Relaxed surfaces of Rb4Mn2NH4Cl9 (I-4m2)

Miller indices refer to the conventional cell with roughly a = 4.9 Å, c = 39.2 Å. A slab's termination, or an adsorbate's site, needn't be the most stable one. Unless it was free, the lattice is the bulk crystal's, which may come from another functional.

A (001) slab (18 Cl, 8 H, 4 Mn, 2 N and 8 Rb atoms), relaxed in r2SCAN+rVV10 with the first 22 atoms held:
40
Lattice="6.9645 0 0 0 6.9653 0 0 0 32.3845" pbc="T T F"
H 4.075 0.593 12.393
H 6.372 2.89 12.393
H 0.593 4.075 12.393
H 2.89 6.373 12.393
Cl 0 0 12.986
N 3.482 0 12.986
N 0 3.483 12.986
Cl 3.482 3.483 12.986
H 2.89 0.593 13.579
H 0.593 2.89 13.579
H 6.372 4.075 13.579
H 4.075 6.373 13.579
Cl 1.741 1.741 15.407
Cl 5.223 5.224 15.407
Mn 0 0 15.511
Cl 5.223 1.741 15.469
Mn 3.482 3.483 15.511
Cl 1.741 5.224 15.469
Rb 3.482 0 17.786
Rb 0 3.483 17.786
Cl 0 0 18.022
Cl 3.482 3.483 18.022
Cl 0 0 7.947
Cl 3.482 3.483 7.947
Rb 3.482 0 8.262
Rb 0 3.483 8.262
Mn 0 0 10.439
Mn 3.482 3.483 10.439
Cl 1.741 1.741 10.522
Cl 5.223 5.224 10.522
Cl 5.223 1.741 10.57
Cl 1.741 5.224 10.57
Cl 3.482 0 21.122
Cl 0 3.483 21.122
Rb 0 0 21.197
Rb 3.482 3.483 21.197
Rb 3.482 0 24.344
Rb 0 3.483 24.344
Cl 0 0 24.393
Cl 3.482 3.483 24.393

A (110) slab (36 Cl, 16 H, 8 Mn, 4 N and 16 Rb atoms), relaxed in r2SCAN+rVV10 with the first 36 atoms held:
80
Lattice="6.9645 0 0 -3.4823 19.5623 0 0 0 29.8307" pbc="T T F"
H 2.89 0.593 12.581
H 0.593 18.969 12.581
Cl 0 0 13.174
N 3.482 0 13.174
Mn 0 2.526 13.174
Rb 3.482 4.8 13.174
Cl 0 5.036 13.174
Cl 3.482 8.114 13.174
Rb 0 8.215 13.174
Rb 3.482 11.348 13.174
Cl 0 11.449 13.174
Cl 3.482 14.526 13.174
Rb 0 14.763 13.174
Mn 3.482 17.037 13.174
H 4.075 0.593 13.767
H -0.593 18.969 13.767
Cl 5.223 2.421 14.915
Cl 1.741 2.483 14.915
Cl -1.741 17.141 14.915
Cl 1.741 17.079 14.915
H 6.372 0.593 16.064
H -2.89 18.969 16.064
N 0 0 16.657
Cl 3.482 0 16.657
Mn 3.482 2.526 16.657
Rb 0 4.8 16.657
Cl 3.482 5.036 16.657
Cl 0 8.114 16.657
Rb 3.482 8.215 16.657
Rb 0 11.348 16.657
Cl 3.482 11.449 16.657
Cl 0 14.526 16.657
Rb 3.482 14.763 16.657
Mn 0 17.037 16.657
H 0.593 0.593 17.249
H 2.89 18.969 17.249
Cl -1.878 17.092 8.049
Cl 1.631 2.493 8.057
H 0.604 0.85 9.165
H -2.882 18.732 9.155
Cl 3.847 0.005 9.306
H 6.13 0.011 9.481
N 0.188 0.008 9.601
Mn 3.376 2.488 9.648
Mn -0.143 17.095 9.649
Cl 3.662 4.953 9.695
Cl 0.194 14.641 9.676
Rb 0.151 4.862 9.765
Rb 3.624 14.732 9.777
Rb 3.573 8.201 9.909
Rb 0.09 11.389 9.908
Cl 0.1 8.149 9.977
Cl 3.582 11.441 9.978
H 0.383 0.002 10.605
Cl 5.373 2.429 11.216
Cl 1.85 17.176 11.251
Cl 1.886 2.367 11.555
Cl -1.615 17.179 11.56
Cl 5.35 2.384 18.27
Cl 1.886 17.195 18.276
Cl 1.85 2.386 18.579
Cl -1.591 17.134 18.615
H 3.866 -0.002 19.225
Cl 3.582 8.121 19.852
Rb 0.09 8.173 19.923
Cl 0.1 11.413 19.854
Rb 3.573 11.361 19.921
Rb 3.624 4.83 20.054
Cl 3.662 14.609 20.136
Rb 0.151 14.701 20.065
Mn -0.143 2.468 20.181
Cl 0.194 4.921 20.155
Mn 3.376 17.074 20.183
N 0.188 19.554 20.23
H -0.835 19.551 20.35
Cl -3.118 19.557 20.524
H 4.082 0.831 20.676
H 0.604 18.713 20.666
Cl 5.087 2.47 21.781
Cl 1.631 17.07 21.774

A (001) slab (18 Cl, 8 H, 4 Mn, 2 N and 8 Rb atoms), relaxed in r2SCAN+rVV10:
40
Lattice="6.9645 0 0 0 6.9653 0 0 0 32.3296" pbc="T T F"
Rb 0 0 7.979
Rb 3.482 3.483 7.979
Cl 3.482 0 8.057
Cl 0 3.483 8.057
Cl 0 0 11.126
Cl 3.482 3.483 11.126
Rb 3.482 0 11.355
Rb 0 3.483 11.355
Mn 0 0 13.642
Mn 3.482 3.483 13.642
Cl 1.741 1.741 13.68
Cl 5.223 1.741 13.741
Cl 1.741 5.224 13.741
Cl 5.223 5.224 13.68
H 4.074 0.592 15.572
H 6.372 2.89 15.572
H 0.592 4.075 15.572
H 2.89 6.373 15.572
Cl 0 0 16.165
N 3.482 0 16.165
N 0 3.483 16.165
Cl 3.482 3.483 16.165
H 2.89 0.592 16.758
H 0.592 2.89 16.758
H 6.372 4.075 16.758
H 4.074 6.373 16.758
Cl 1.741 1.741 18.588
Cl 5.223 1.741 18.65
Cl 1.741 5.224 18.65
Cl 5.223 5.224 18.588
Mn 0 0 18.688
Mn 3.482 3.483 18.688
Rb 3.482 0 20.975
Rb 0 3.483 20.975
Cl 0 0 21.204
Cl 3.482 3.483 21.204
Cl 3.482 0 24.272
Cl 0 3.483 24.272
Rb 0 0 24.35
Rb 3.482 3.483 24.35

A (101) slab (54 Cl, 24 H, 12 Mn, 6 N and 24 Rb atoms), relaxed in r2SCAN+rVV10 with the first 54 atoms held:
120
Lattice="9.8499 0 0 -2.4622 19.7167 0 0 0 30.5592" pbc="T T F"
Cl 2.462 13.49 12.207
Cl 7.387 13.49 12.207
Cl -0.001 16.023 12.526
Mn 2.462 15.981 12.521
Cl 4.924 16.023 12.526
Mn 7.387 15.981 12.521
Cl 2.462 18.487 12.836
Cl 7.387 18.487 12.836
Cl 2.461 1.172 13.139
Cl 7.386 1.172 13.139
Mn -0.001 1.276 13.152
Mn 4.924 1.276 13.152
Cl -0.001 3.766 13.465
Cl 4.924 3.766 13.465
Rb -0.001 6.92 13.862
Rb 4.924 6.92 13.862
Cl -0.001 10.129 14.266
Cl 4.924 10.129 14.266
H -0.001 18.872 14.522
H 4.924 18.872 14.522
Rb -0.001 13.417 14.68
Rb 4.924 13.417 14.68
Cl 2.461 15.777 14.977
Cl 7.386 15.777 14.977
H -0.839 17.59 15.205
H 0.837 17.59 15.206
H 4.086 17.59 15.205
H 5.762 17.59 15.206
N -0.001 18.179 15.28
N 4.924 18.179 15.28
Cl -0.001 0.926 15.59
Cl 4.924 0.926 15.59
Rb 2.461 3.224 15.879
Rb 7.386 3.224 15.879
H -0.001 18.663 16.185
H 4.924 18.663 16.185
Cl 2.461 6.512 16.293
Cl 7.386 6.512 16.293
Rb 2.461 9.721 16.697
Rb 7.386 9.721 16.697
Cl 2.461 12.875 17.094
Cl 7.386 12.875 17.094
Cl -0.001 15.408 17.413
Mn 2.461 15.366 17.407
Cl 4.924 15.408 17.413
Mn 7.386 15.366 17.407
Cl 2.461 17.871 17.723
Cl 7.386 17.871 17.723
Cl 2.461 0.557 18.025
Cl 7.386 0.557 18.025
Mn -0.002 0.661 18.038
Mn 4.923 0.661 18.038
Cl -0.002 3.151 18.352
Cl 4.923 3.151 18.352
Cl 7.384 19.427 7.649
Cl 2.725 1.834 7.941
Cl 7.121 1.839 7.944
Mn 0.009 1.903 8.274
Mn 4.924 2.411 8.496
Cl 0.003 4.265 8.571
Cl 4.921 4.703 9.016
Rb 0 7.449 9.436
H -0.136 19.313 9.479
H 5.068 19.32 9.48
Rb 4.924 7.763 9.554
Cl 0.001 10.581 9.93
Cl 4.922 10.81 10.012
Rb 0.002 13.889 10.036
Rb 4.916 14.001 10.007
Cl 7.395 16.294 10.011
Cl 2.455 16.377 9.999
H -0.914 17.998 10.169
H 5.842 18.006 10.176
H 0.764 18.071 10.197
H 4.163 18.083 10.202
N -0.1 18.63 10.242
N 5.029 18.64 10.246
Cl 4.923 1.367 10.651
Cl 0 1.472 10.676
Rb 2.418 3.763 11.019
Rb 7.431 3.762 11.014
H -0.135 19.119 11.141
H 5.065 19.132 11.143
Cl 2.438 7.065 11.557
Cl 7.41 7.064 11.556
Rb 2.441 10.336 12.024
Rb 7.407 10.338 12.022
Rb -0.022 6.291 18.536
Rb 4.945 6.293 18.537
Cl -0.025 9.568 19
Cl 4.947 9.568 19
Rb -0.048 12.848 19.534
Rb 4.97 12.847 19.529
H -0.734 17.82 19.462
H 5.653 17.827 19.462
Cl 7.385 15.131 19.867
Cl 2.463 15.299 19.953
H 0.41 16.811 20.151
H 4.504 16.825 20.153
N -0.143 17.661 20.288
N 5.063 17.672 20.289
H 0.501 18.456 20.397
H 4.424 18.471 20.399
Cl -0.016 0.405 20.518
Rb 2.453 2.625 20.546
Rb 7.398 2.731 20.522
Cl 2.463 5.824 20.548
Cl 4.933 0.289 20.556
Cl 7.386 6.053 20.63
Rb 2.46 8.861 21.004
Rb 7.385 9.169 21.12
H -0.758 17.557 21.111
H 5.678 17.566 21.11
Cl 2.465 11.929 21.514
Cl 7.384 12.355 21.979
Mn 2.462 14.203 22.107
Mn 7.376 14.716 22.26
Cl 0.246 14.717 22.662
Cl 4.679 14.721 22.666
Cl 7.389 16.982 22.741

A (114) slab (36 Cl, 16 H, 8 Mn, 4 N and 16 Rb atoms), relaxed in r2SCAN+rVV10 with the first 36 atoms held:
80
Lattice="6.9645 0 0 -3.4823 20.7654 0 0 0 30.6893" pbc="T T F"
Mn 0 10.209 12.857
H 4.075 12.228 12.947
Cl -1.741 15.511 12.897
Cl 1.741 15.453 12.876
Cl 3.482 0.634 13.145
Rb 0 0.73 13.179
H 2.89 13.346 13.345
Cl 0 12.588 13.704
N 3.482 12.588 13.704
H 2.89 11.83 14.064
Rb 3.482 3.681 14.23
Cl 0 3.776 14.264
Cl 1.741 9.723 14.532
Cl 5.223 9.665 14.512
H 4.075 12.948 14.461
Mn 0 14.967 14.551
Cl 3.482 6.676 15.296
Rb 3.482 17.11 15.314
Rb 0 6.898 15.375
Cl 0 17.332 15.393
Mn 3.482 9.041 16.138
H 0.593 11.06 16.228
Cl -1.741 14.285 16.157
Cl 1.741 14.343 16.177
Cl 3.482 20.232 16.426
Rb 0 20.327 16.46
H -0.593 12.177 16.626
N 0 11.42 16.985
Cl 3.482 11.42 16.985
H -0.593 10.662 17.344
Rb 0 2.513 17.511
Cl 3.482 2.608 17.544
H 0.593 11.78 17.742
Cl 1.741 8.497 17.793
Cl 5.223 8.555 17.813
Mn 3.482 13.799 17.832
Cl -1.598 12.205 8.062
Cl 3.269 9.348 8.664
Rb -0.123 9.488 8.84
Mn 3.603 11.573 9.531
H -0.583 13.268 9.683
Cl -1.564 16.742 9.672
Cl 3.091 14.024 10.044
Rb 3.477 1.897 10.147
Cl -0.002 1.877 10.224
H 0.861 13.925 10.278
H -0.565 14.839 10.264
N -0.162 13.894 10.393
Cl 1.63 11.07 11.106
Rb -0.005 4.808 11.221
Mn 3.662 16.171 11.185
Cl 3.478 4.905 11.262
H -0.363 13.548 11.334
Cl 5.101 10.976 11.354
Cl -0.009 7.935 11.887
Rb 3.424 8.141 11.977
Cl 3.258 18.414 12.038
Rb -0.069 18.25 12.16
Rb 3.413 5.758 18.529
Cl -0.224 5.594 18.651
Rb -0.058 15.867 18.712
Cl 3.473 16.073 18.802
Cl 1.619 13.032 19.335
H 3.12 10.46 19.355
Cl -0.004 19.103 19.427
Mn 0.179 7.837 19.504
Rb 3.477 19.2 19.468
Cl -1.852 12.938 19.583
N 3.32 10.113 20.297
H 2.917 9.169 20.426
H 4.344 10.082 20.411
Rb 3.477 1.346 20.542
Cl -0.002 1.365 20.465
Cl -0.391 9.983 20.646
Cl 1.918 7.265 21.017
H 2.899 10.74 21.006
Mn 0.12 12.435 21.158
Rb 3.359 14.519 21.849
Cl -0.213 14.66 22.025
Cl 1.884 11.803 22.627

A (100) slab (90 Cl, 40 H, 20 Mn, 10 N and 40 Rb atoms), relaxed in r2SCAN+rVV10:
200
Lattice="9.8499 0 0 0 39.1247 0 0 0 27.4262" pbc="T T F"
Cl 2.463 2.481 8.445
Cl 7.388 2.48 8.445
H 0.004 18.881 8.364
H 4.948 18.882 8.368
Cl 0.001 39.118 8.416
Cl 4.925 39.119 8.416
Cl 2.463 36.681 8.515
Cl 7.388 36.681 8.515
Cl 2.462 22.053 8.627
Cl 7.386 22.057 8.631
Mn 0 2.476 8.746
Mn 4.925 2.476 8.746
Cl 2.456 16.944 8.672
Cl 7.385 16.947 8.67
H 0.84 20.277 8.829
H 4.086 20.272 8.812
H 9.007 20.269 8.838
Mn 0 36.657 8.802
Mn 4.925 36.657 8.802
Cl 0.001 4.936 8.921
Cl 4.926 4.936 8.921
H 5.768 20.279 8.852
Cl 0 34.189 8.878
Cl 4.925 34.189 8.878
N 0.002 19.697 8.976
N 4.926 19.699 8.977
Rb -0.001 14.599 9.112
Rb 4.924 14.599 9.112
Rb -0.001 24.54 9.097
Rb 4.927 24.54 9.097
Rb 0.001 8.151 9.276
Rb 4.926 8.152 9.276
Rb 0 30.983 9.268
Rb 4.925 30.983 9.268
Cl 0.001 11.348 9.363
Cl 4.926 11.349 9.363
Cl 0.001 27.771 9.356
Cl 4.926 27.772 9.356
H 0.01 19.352 9.942
H 4.902 19.359 9.944
H 2.464 38.544 10.153
H 7.389 38.545 10.154
N 2.464 39.074 11.034
N 7.389 39.075 11.034
H 1.626 0.542 11.077
H 3.302 0.541 11.078
H 6.551 0.542 11.077
H 8.227 0.542 11.078
Mn 2.46 17.021 11.144
Mn 7.385 17.024 11.142
Mn 2.462 22.075 11.145
Mn 7.387 22.076 11.148
Cl 0.001 2.236 11.185
Cl 4.926 2.236 11.185
Rb 2.463 4.618 11.177
Rb 7.388 4.618 11.177
Cl 2.462 19.577 11.162
Cl 7.385 19.577 11.16
Cl 0 22.054 11.238
Cl 4.924 22.056 11.24
Rb 2.463 34.494 11.173
Rb 7.388 34.494 11.173
Cl 0.001 36.82 11.217
Cl 4.926 36.82 11.217
Cl 7.387 14.522 11.348
Cl 4.922 17.165 11.253
Cl 9.847 17.168 11.255
Cl 2.462 24.591 11.304
Cl 7.388 24.592 11.308
Cl 2.463 7.981 11.4
Cl 7.388 7.981 11.4
Cl 2.462 14.52 11.351
Rb 2.463 27.822 11.446
Rb 7.388 27.823 11.447
Cl 2.463 31.124 11.396
Cl 7.388 31.125 11.396
Rb 2.463 11.296 11.452
Rb 7.388 11.297 11.451
H 2.464 38.43 11.831
H 7.389 38.43 11.831
H 4.924 18.939 12.882
H 9.847 18.942 12.882
Cl 2.463 2.416 13.713
Cl 7.388 2.416 13.713
Mn 0.001 2.45 13.713
Mn 4.926 2.45 13.713
Cl 0.001 4.919 13.713
Cl 4.926 4.919 13.713
Rb 0.001 8.118 13.713
Rb 4.926 8.117 13.713
Cl 0.001 11.399 13.713
Cl 4.926 11.398 13.713
Rb 0.001 14.799 13.713
Rb 4.926 14.799 13.713
Cl 2.464 17.166 13.713
Cl 7.387 17.166 13.713
N 0.001 19.543 13.713
N 4.926 19.541 13.713
H 0.84 20.136 13.709
H 4.086 20.133 13.714
H 5.765 20.133 13.712
H 9.011 20.136 13.717
Cl 2.462 21.935 13.713
Cl 7.389 21.935 13.714
Rb 0.001 24.337 13.713
Rb 4.926 24.338 13.713
Cl 0.001 27.705 13.713
Cl 4.926 27.705 13.713
Rb 0.001 30.996 13.713
Rb 4.926 30.995 13.713
Cl 0.001 34.179 13.713
Cl 4.926 34.178 13.713
Mn 0.001 36.654 13.713
Cl 2.463 36.733 13.713
Mn 4.926 36.654 13.713
Cl 7.388 36.733 13.713
Cl 0.001 39.118 13.713
Cl 4.926 39.118 13.713
H 0.004 18.942 14.544
H 4.927 18.939 14.544
H 2.462 38.43 15.595
H 7.387 38.43 15.596
Cl 2.463 7.981 16.026
Cl 7.388 7.981 16.026
Rb 2.463 11.297 15.975
Rb 7.388 11.296 15.974
Rb 2.463 27.823 15.98
Rb 7.388 27.822 15.98
Cl 2.463 31.125 16.031
Cl 7.388 31.124 16.031
Cl 2.464 14.522 16.078
Cl 7.39 14.52 16.076
Cl 2.463 24.592 16.118
Cl 7.389 24.591 16.122
Cl 0 2.236 16.241
Cl 4.925 2.236 16.241
Rb 2.463 4.618 16.249
Rb 7.388 4.618 16.249
Cl 0.004 17.168 16.171
Cl 4.929 17.165 16.173
Cl 0.001 22.054 16.188
Cl 4.927 22.056 16.186
Cl 0 36.82 16.209
Cl 4.925 36.82 16.209
H 1.624 0.542 16.349
H 3.3 0.542 16.349
H 6.549 0.541 16.348
H 8.225 0.542 16.349
Mn 2.466 17.024 16.284
Mn 7.391 17.021 16.282
Cl 2.466 19.577 16.266
Cl 7.389 19.577 16.264
Mn 2.464 22.076 16.278
Mn 7.389 22.075 16.281
Rb 2.463 34.494 16.253
Rb 7.388 34.494 16.253
N 2.462 39.075 16.392
N 7.387 39.074 16.392
H 2.462 38.545 17.272
H 7.387 38.544 17.273
H 4.949 19.359 17.483
H 9.841 19.352 17.484
Cl 0 11.348 18.063
Cl 4.926 11.349 18.063
Cl 0 27.771 18.07
Cl 4.925 27.772 18.07
Rb 0 8.151 18.15
Rb 4.925 8.152 18.15
Rb 0.001 30.983 18.158
Rb 4.926 30.983 18.158
Rb 0.002 14.599 18.315
Rb 4.927 14.599 18.314
Rb 0.002 24.54 18.329
Rb 4.924 24.54 18.329
N 4.925 19.699 18.45
Cl 0 4.936 18.505
Cl 4.925 4.936 18.505
N 9.849 19.697 18.45
Cl 0.001 34.189 18.548
Cl 4.926 34.189 18.548
H 0.844 20.269 18.588
H 4.083 20.279 18.574
H 5.765 20.272 18.614
H 9.011 20.277 18.597
Mn 0.001 36.657 18.625
Mn 4.926 36.657 18.625
Mn 0.001 2.476 18.68
Mn 4.926 2.476 18.68
Cl 2.466 16.947 18.756
Cl 7.395 16.944 18.754
Cl 2.465 22.057 18.795
Cl 7.389 22.053 18.8
Cl 2.463 36.681 18.912
Cl 7.388 36.681 18.912
Cl 2.463 2.48 18.981
Cl 7.388 2.481 18.982
Cl 0.001 39.118 19.01
Cl 4.926 39.119 19.01
H 4.903 18.882 19.058
H 9.847 18.881 19.062

A (101) slab (54 Cl, 24 H, 12 Mn, 6 N and 24 Rb atoms), relaxed in r2SCAN+rVV10 with the first 48 atoms held:
120
Lattice="9.8499 0 0 -2.4622 19.7167 0 0 0 30.5592" pbc="T T F"
Cl -0.001 3.766 12.439
Cl 4.924 3.766 12.439
Rb -0.001 6.92 12.836
Rb 4.924 6.92 12.836
Cl -0.001 10.129 13.24
Cl 4.924 10.129 13.24
H -0.001 18.872 13.496
H 4.924 18.872 13.496
Rb -0.001 13.417 13.654
Rb 4.924 13.417 13.654
Cl 2.461 15.777 13.951
Cl 7.386 15.777 13.951
H -0.839 17.59 14.179
H 0.837 17.59 14.18
H 4.086 17.59 14.179
H 5.762 17.59 14.18
N -0.001 18.179 14.254
N 4.924 18.179 14.254
Cl -0.001 0.926 14.564
Cl 4.924 0.926 14.564
Rb 2.461 3.224 14.853
Rb 7.386 3.224 14.853
H -0.001 18.663 15.159
H 4.924 18.663 15.159
Cl 2.461 6.512 15.267
Cl 7.386 6.512 15.267
Rb 2.461 9.721 15.671
Rb 7.386 9.721 15.671
Cl 2.461 12.875 16.068
Cl 7.386 12.875 16.068
Cl -0.001 15.408 16.387
Mn 2.461 15.366 16.381
Cl 4.924 15.408 16.387
Mn 7.386 15.366 16.381
Cl 2.461 17.871 16.697
Cl 7.386 17.871 16.697
Cl 2.461 0.557 16.999
Cl 7.386 0.557 16.999
Mn -0.002 0.661 17.012
Mn 4.923 0.661 17.012
Cl -0.002 3.151 17.326
Cl 4.923 3.151 17.326
Rb -0.002 6.305 17.723
Rb 4.923 6.305 17.723
Cl -0.002 9.514 18.127
Cl 4.923 9.514 18.127
H -0.002 18.257 18.383
H 4.923 18.257 18.383
Rb -0.002 7.815 8.558
Cl 4.924 10.919 8.906
Cl 2.456 16.444 8.905
Cl 7.394 16.446 8.9
Cl -0.001 10.822 8.964
Rb -0.002 13.958 9.031
Rb 4.927 13.984 8.997
H 0.024 19.533 9.077
H 4.905 19.531 9.08
H -0.839 18.096 9.319
H 0.847 18.081 9.345
H 4.079 18.079 9.341
H 5.765 18.092 9.319
Cl -0.001 1.614 9.542
Cl 4.925 1.579 9.545
N 0.005 18.637 9.56
N 4.921 18.633 9.56
Rb 2.481 3.754 10.226
Rb 7.366 3.755 10.226
Cl 2.301 6.943 10.572
Cl 7.545 6.944 10.573
H -0.01 18.828 10.566
H 4.934 18.82 10.567
Rb 2.561 10.284 10.899
Rb 7.287 10.286 10.9
Cl 2.457 13.538 11.198
Cl 7.392 13.542 11.197
Mn 2.463 16.004 11.4
Mn 7.387 16.01 11.397
Cl -0.001 16.07 11.512
Cl 4.925 16.067 11.51
Cl 2.464 18.488 11.792
Cl 7.385 18.497 11.783
Mn -0.001 1.288 12.024
Mn 4.925 1.272 12.027
Cl 2.463 1.144 12.132
Cl 7.386 1.145 12.132
Rb 0.001 12.918 18.641
Rb 4.921 12.93 18.641
Cl 2.457 15.283 18.893
Cl 7.39 15.276 18.892
H -0.839 17.017 19.134
H 0.836 17.019 19.135
H 4.086 17.014 19.128
H 5.761 17.012 19.126
N -0.002 17.609 19.181
N 4.924 17.604 19.177
Cl 4.923 0.14 19.427
Cl -0.002 0.175 19.427
Rb 2.538 2.494 19.906
Rb 7.311 2.489 19.901
Cl 2.283 6.078 20.001
Cl 7.56 6.074 19.997
H -0.002 18.137 20.066
H 4.925 18.127 20.065
Rb 2.478 9.28 20.165
Rb 7.369 9.272 20.162
Cl 2.471 12.339 20.828
Cl 7.377 12.33 20.83
Mn 2.46 14.775 21.298
Mn 7.388 14.755 21.294
Cl 0.002 14.652 21.589
Cl 4.921 14.691 21.577
Mn 7.386 19.581 21.83
Cl 2.441 17.144 21.935
Cl 7.407 17.11 21.936
Mn 2.462 19.629 21.863
Cl -0.023 19.521 22.01
Cl 4.946 19.486 22.006
Rb -0.006 5.331 22.1
Cl -0.013 2.29 22.195
Cl 4.935 2.255 22.229

A (001) slab (36 Cl, 16 H, 8 Mn, 4 N and 16 Rb atoms), relaxed in r2SCAN+rVV10 with the first 46 atoms held:
80
Lattice="6.9645 0 0 0 6.9653 0 0 0 51.9469" pbc="T T F"
Cl 1.741 1.741 15.407
Cl 5.223 5.224 15.407
Mn 0 0 15.511
Cl 5.223 1.741 15.469
Mn 3.482 3.483 15.511
Cl 1.741 5.224 15.469
Rb 3.482 0 17.786
Rb 0 3.483 17.786
Cl 0 0 18.022
Cl 3.482 3.483 18.022
Cl 3.482 0 21.099
Cl 0 3.483 21.099
Rb 0 0 21.201
Rb 3.482 3.483 21.201
Rb 3.482 0 24.333
Rb 0 3.483 24.333
Cl 0 0 24.435
Cl 3.482 3.483 24.435
Cl 3.482 0 27.512
Cl 0 3.483 27.512
Rb 0 0 27.748
Rb 3.482 3.483 27.748
Mn 3.482 0 30.023
Mn 0 3.483 30.023
Cl 1.741 1.741 30.127
Cl 5.223 1.741 30.065
Cl 1.741 5.224 30.065
Cl 5.223 5.224 30.127
H 0.593 0.593 31.955
H 2.89 2.89 31.955
H 4.075 4.075 31.955
H 6.372 6.373 31.955
N 0 0 32.548
Cl 3.482 0 32.548
Cl 0 3.483 32.548
N 3.482 3.483 32.548
H 6.372 0.593 33.141
H 4.075 2.89 33.141
H 2.89 4.075 33.141
H 0.593 6.373 33.141
Cl 1.741 1.741 35.031
Cl 5.223 1.741 34.97
Cl 1.741 5.224 34.97
Cl 5.223 5.224 35.031
Mn 3.482 0 35.074
Mn 0 3.483 35.074
Cl 0 0 7.948
Cl 3.482 3.483 7.948
Rb 3.482 0 8.27
Rb 0 3.483 8.27
Mn 0 0 10.437
Mn 3.482 3.483 10.437
Cl 1.741 1.741 10.524
Cl 5.223 5.224 10.524
Cl 5.223 1.741 10.577
Cl 1.741 5.224 10.577
H 4.075 0.592 12.409
H 6.372 2.89 12.409
H 0.593 4.075 12.409
H 2.89 6.373 12.409
Cl 0 0 12.983
N 3.482 0 13
N 0 3.483 13
Cl 3.482 3.483 12.983
H 2.89 0.593 13.592
H 0.592 2.89 13.592
H 6.372 4.075 13.592
H 4.074 6.373 13.592
Rb 0 0 37.35
Rb 3.482 3.483 37.35
Cl 3.482 0 37.581
Cl 0 3.483 37.581
Cl 0 0 40.682
Cl 3.482 3.483 40.682
Rb 3.482 0 40.756
Rb 0 3.483 40.756
Rb 0 0 43.902
Rb 3.482 3.483 43.902
Cl 3.482 0 43.952
Cl 0 3.483 43.952
